Relaxed surfaces of AlYB4 (P4/mmm)

Miller indices refer to the conventional cell with roughly a = 4.2 Å, c = 3.5 Å. A slab's termination, or an adsorbate's site, needn't be the most stable one. Unless it was free, the lattice is the bulk crystal's, which may come from another functional.

A (111) slab (5 Al, 20 B and 5 Y atoms), relaxed in r2SCAN:
30
Lattice="5.5529 0 0 2.274 5.0659 0 0 0 25.4024" pbc="T T F"
B 4.508 0.268 7.815
B 2.091 4.003 7.815
Al 5.536 3.583 7.928
Y 1.589 1.028 8.252
B 4.427 1.79 8.454
B 3.445 3.306 8.454
B 5.421 2.446 9.925
B 4.451 3.944 9.925
Al 3.302 2.137 10.375
Y 7.149 4.627 10.493
B 2.161 0.301 10.821
B 1.16 1.848 10.821
B 3.138 0.947 12.244
B 2.149 2.475 12.244
Al 1.005 0.65 12.701
Y 4.918 3.183 12.701
B 4.425 0.354 13.158
B 2.135 3.892 13.158
B 5.402 1 14.581
B 3.124 4.519 14.581
Y 2.687 1.739 14.909
Al 6.535 4.23 15.028
B 5.386 2.423 15.477
B 4.416 3.921 15.477
B 6.391 3.061 16.949
B 5.41 4.577 16.949
Y 0.421 0.273 17.15
Al 4.301 2.784 17.475
B 3.055 1.032 17.588
B 2.193 2.364 17.588

A (101) slab (10 Al, 40 B and 10 Y atoms), relaxed in r2SCAN:
60
Lattice="5.5529 0 0 0 8.534 0 0 0 28.9529" pbc="T T F"
B 1.079 5.593 7.9
B 1.079 7.208 7.9
Y 4.049 6.4 7.973
B 0.208 4.43 8.593
B 0.208 8.371 8.593
Al 2.306 0.147 8.871
Al 2.306 4.12 8.871
B 4.383 0.047 9.486
B 4.383 4.22 9.486
B 3.384 1.294 10.382
Y 0.527 2.133 10.396
B 3.384 2.973 10.382
B 3.358 5.56 10.4
B 3.358 7.241 10.4
Y 0.794 6.4 10.544
B 2.41 0.004 11.187
B 2.41 4.263 11.187
Al 4.537 4.285 11.735
Al 4.537 8.516 11.735
B 1.116 0.001 12.262
B 1.116 4.266 12.262
B 0.128 1.296 13.096
Y 2.9 2.133 13.084
B 0.128 2.971 13.096
B 0.132 5.562 13.121
B 0.132 7.239 13.121
Y 2.975 6.4 13.202
B 4.693 0 13.94
B 4.693 4.267 13.94
Al 1.269 0 14.476
Al 1.269 4.267 14.476
B 3.398 0 15.013
B 3.398 4.267 15.013
B 2.406 1.295 15.832
Y 5.116 2.133 15.751
B 2.406 2.972 15.832
B 2.41 5.563 15.857
Y 5.191 6.4 15.869
B 2.41 7.238 15.857
B 1.422 4.268 16.691
B 1.422 8.533 16.691
Al 3.553 0.018 17.218
Al 3.553 4.249 17.218
B 0.128 4.271 17.766
B 0.128 8.53 17.766
Y 1.744 2.133 18.409
B 4.732 1.293 18.553
B 4.732 2.974 18.553
B 4.706 5.561 18.571
Y 2.011 6.4 18.557
B 4.706 7.24 18.571
B 3.708 4.314 19.467
B 3.708 8.487 19.467
Al 0.232 4.414 20.082
Al 0.232 8.387 20.082
B 2.33 0.163 20.36
B 2.33 4.104 20.36
Y 4.041 2.133 20.98
B 1.459 1.326 21.053
B 1.459 2.941 21.053

A (112) slab (14 Al, 56 B and 14 Y atoms), relaxed in r2SCAN:
84
Lattice="6.0344 0 0 0 14.0059 0 0 0 26.017" pbc="T T F"
Al 3.017 11.493 7.451
Y 0 11.698 7.891
B 0.79 6.917 8.238
B 5.245 6.917 8.238
B 0.805 0.097 8.302
B 5.23 0.097 8.302
B 2.12 13.146 8.627
B 3.914 13.146 8.627
B 2.151 6.192 8.767
B 3.883 6.192 8.767
Al 0 1.928 9.013
Al 0 8.774 9.102
Y 3.017 8.767 9.241
Y 3.017 1.733 9.341
B 2.131 11.492 9.557
B 3.903 11.492 9.557
B 2.153 4.549 9.684
B 3.881 4.549 9.684
B 0.942 3.482 10.163
B 5.092 3.482 10.163
B 0.923 10.489 10.18
B 5.112 10.489 10.18
Y 0 6.034 10.619
Al 3.017 13.179 10.685
Al 3.017 6.233 10.761
Y 0 13.268 10.84
B 0.906 8.928 11.149
B 5.129 8.928 11.149
B 0.906 1.911 11.159
B 5.129 1.911 11.159
B 2.096 0.887 11.761
B 3.939 0.887 11.761
B 2.107 7.931 11.782
B 3.928 7.931 11.782
Al 0 3.585 12.216
Al 0 10.616 12.216
Y 3.017 10.605 12.243
Y 3.017 3.62 12.306
B 2.1 6.346 12.742
B 3.934 6.346 12.742
B 2.107 13.315 12.698
B 3.928 13.315 12.698
B 0.917 5.27 13.275
B 5.117 5.27 13.275
B 0.911 12.306 13.319
B 5.124 12.306 13.319
Y 0 7.995 13.711
Y 0 1.01 13.774
Al 3.017 0.999 13.801
Al 3.017 8.03 13.801
B 0.91 3.684 14.235
B 5.124 3.684 14.235
B 0.921 10.729 14.256
B 5.113 10.729 14.256
B 2.111 2.688 14.868
B 3.923 2.688 14.868
B 2.111 9.704 14.858
B 3.923 9.704 14.858
Y 3.017 12.353 15.177
Al 0 5.383 15.256
Al 0 12.442 15.332
Y 3.017 5.582 15.398
B 2.094 1.126 15.837
B 3.94 1.126 15.837
B 2.075 8.134 15.854
B 3.96 8.134 15.854
B 0.864 7.067 16.333
B 5.171 7.067 16.333
B 0.886 0.123 16.46
B 5.149 0.123 16.46
Y 0 9.883 16.676
Y 0 2.849 16.776
Al 3.017 2.841 16.915
Al 3.017 9.687 17.004
B 0.866 5.423 17.25
B 5.169 5.423 17.25
B 0.897 12.476 17.39
B 5.138 12.476 17.39
B 2.212 11.518 17.715
B 3.822 11.518 17.715
B 2.227 4.699 17.779
B 3.807 4.699 17.779
Y 3.017 13.923 18.126
Al 0 0.123 18.566
